Relaxed surfaces of Ti13N12Pt2 (P-3m1)

Miller indices refer to the conventional cell with roughly a = 3.0 Å, c = 35.7 Å. A slab's termination, or an adsorbate's site, needn't be the most stable one. Unless it was free, the lattice is the bulk crystal's, which may come from another functional.

A (0001) slab (12 N, 2 Pt and 13 Ti atoms), relaxed in r2SCAN:
27
Lattice="2.9815 0 0 -1.4907 2.582 0 0 0 48.0748" pbc="T T F"
Pt 1.491 0.861 7.397
Ti 0 0 9.393
N 0 1.721 10.539
Ti 1.491 0.861 11.761
N 0 0 13.012
Ti 0 1.721 14.252
N 1.491 0.861 15.459
Ti 0 0 16.677
N 0 1.721 17.913
Ti 1.491 0.861 19.144
N 0 0 20.36
Ti 0 1.721 21.582
N 1.491 0.861 22.812
Ti 0 0 24.037
N 0 1.721 25.263
Ti 1.491 0.861 26.493
N 0 0 27.715
Ti 0 1.721 28.931
N 1.491 0.861 30.162
Ti 0 0 31.398
N 0 1.721 32.616
Ti 1.491 0.861 33.823
N 0 0 35.063
Ti 0 1.721 36.314
N 1.491 0.861 37.536
Ti 0 0 38.682
Pt 0 1.721 40.678

A (01-19) slab (60 N, 10 Pt and 65 Ti atoms), relaxed in r2SCAN:
135
Lattice="2.9815 0 0 -1.4907 42.6236 0 0 0 24.715" pbc="T T F"
N 1.491 19.152 7.338
Ti 0 17.778 7.489
N 1.491 22.176 7.482
Ti 0 20.665 7.575
N 1.491 25.128 7.589
Ti 0 23.65 7.704
N 1.491 28.122 7.707
Ti 0 26.623 7.82
N 1.491 31.093 7.81
Ti 0 29.603 7.927
N 1.491 34.081 7.915
Ti 0 32.579 8.033
N 1.491 37.061 8.017
Pt 1.491 15.695 8.103
Ti 0 35.566 8.136
N 1.491 40.048 8.121
N 0 0.413 8.222
Ti 0 38.547 8.238
N 0 3.398 8.332
Ti 0 41.537 8.342
Ti 1.491 1.892 8.446
N 0 6.385 8.439
N 0 9.389 8.522
Pt 0 13.101 8.501
Ti 1.491 4.895 8.552
Ti 1.491 7.869 8.658
Ti 1.491 10.79 8.709
Ti 1.491 19.138 9.504
N 0 20.586 9.576
Ti 1.491 22.056 9.658
N 0 23.565 9.694
Ti 1.491 25.081 9.762
N 0 26.544 9.835
Ti 1.491 28.011 9.873
N 0 29.523 9.925
Pt 0 17.037 10.044
Ti 1.491 31.031 9.982
N 0 32.509 10.038
Ti 1.491 33.991 10.083
N 0 35.491 10.137
Ti 1.491 36.99 10.187
N 0 38.478 10.241
Ti 1.491 39.968 10.289
N 0 41.462 10.344
Ti 0 0.331 10.39
N 1.491 1.827 10.447
Ti 0 3.329 10.499
N 1.491 4.817 10.554
Ti 0 6.295 10.607
Pt 1.491 14.527 10.646
N 1.491 7.808 10.655
Ti 0 9.34 10.707
N 1.491 10.827 10.755
Ti 0 12.268 10.847
Ti 0 20.544 11.625
N 1.491 21.963 11.773
Ti 0 23.46 11.838
N 1.491 24.965 11.887
Ti 0 26.461 11.942
Pt 1.491 18.339 12.047
N 1.491 27.949 11.993
Ti 0 29.438 12.052
N 1.491 30.936 12.099
Ti 0 32.433 12.149
N 1.491 33.923 12.203
Ti 0 35.413 12.257
N 1.491 36.908 12.307
Ti 0 38.4 12.357
N 1.491 39.893 12.408
N 0 0.254 12.512
Ti 0 41.388 12.458
Ti 1.491 1.744 12.566
N 0 3.241 12.616
Ti 1.491 4.74 12.662
N 0 6.228 12.722
Pt 0 15.839 12.668
Ti 1.491 7.717 12.773
N 0 9.213 12.828
Ti 1.491 10.717 12.877
N 0 12.214 12.942
Ti 1.491 13.634 13.09
Ti 1.491 21.909 13.868
N 0 23.351 13.96
Ti 1.491 24.837 14.007
Pt 0 19.65 14.069
N 0 26.369 14.06
Ti 1.491 27.882 14.108
N 0 29.361 14.161
Ti 1.491 30.849 14.216
N 0 32.35 14.268
Ti 1.491 33.846 14.325
N 0 35.339 14.371
Ti 1.491 36.833 14.426
N 0 38.323 14.474
Ti 1.491 39.811 14.528
Ti 0 0.187 14.632
N 0 41.31 14.578
N 1.491 1.668 14.677
Ti 0 3.146 14.733
Pt 1.491 17.141 14.671
N 1.491 4.654 14.79
Ti 0 6.166 14.841
N 1.491 7.633 14.88
Ti 0 9.096 14.953
N 1.491 10.612 15.021
Ti 0 12.121 15.057
N 1.491 13.591 15.139
Ti 0 15.039 15.211
Ti 0 23.388 16.006
Ti 0 26.308 16.057
Pt 1.491 21.076 16.214
N 1.491 24.788 16.193
Ti 0 29.283 16.163
N 1.491 27.792 16.276
Ti 0 32.285 16.269
N 1.491 30.779 16.383
Ti 0 35.264 16.373
N 1.491 33.764 16.493
Ti 0 38.254 16.477
Pt 0 18.482 16.612
N 1.491 36.753 16.594
Ti 0 41.235 16.579
Ti 1.491 1.598 16.682
N 1.491 39.74 16.698
N 0 0.096 16.8
Ti 1.491 4.574 16.788
N 0 3.085 16.905
Ti 1.491 7.555 16.895
N 0 6.055 17.008
Ti 1.491 10.528 17.011
N 0 9.049 17.126
Ti 1.491 13.512 17.14
N 0 12.002 17.233
Ti 1.491 16.399 17.226
N 0 15.026 17.377
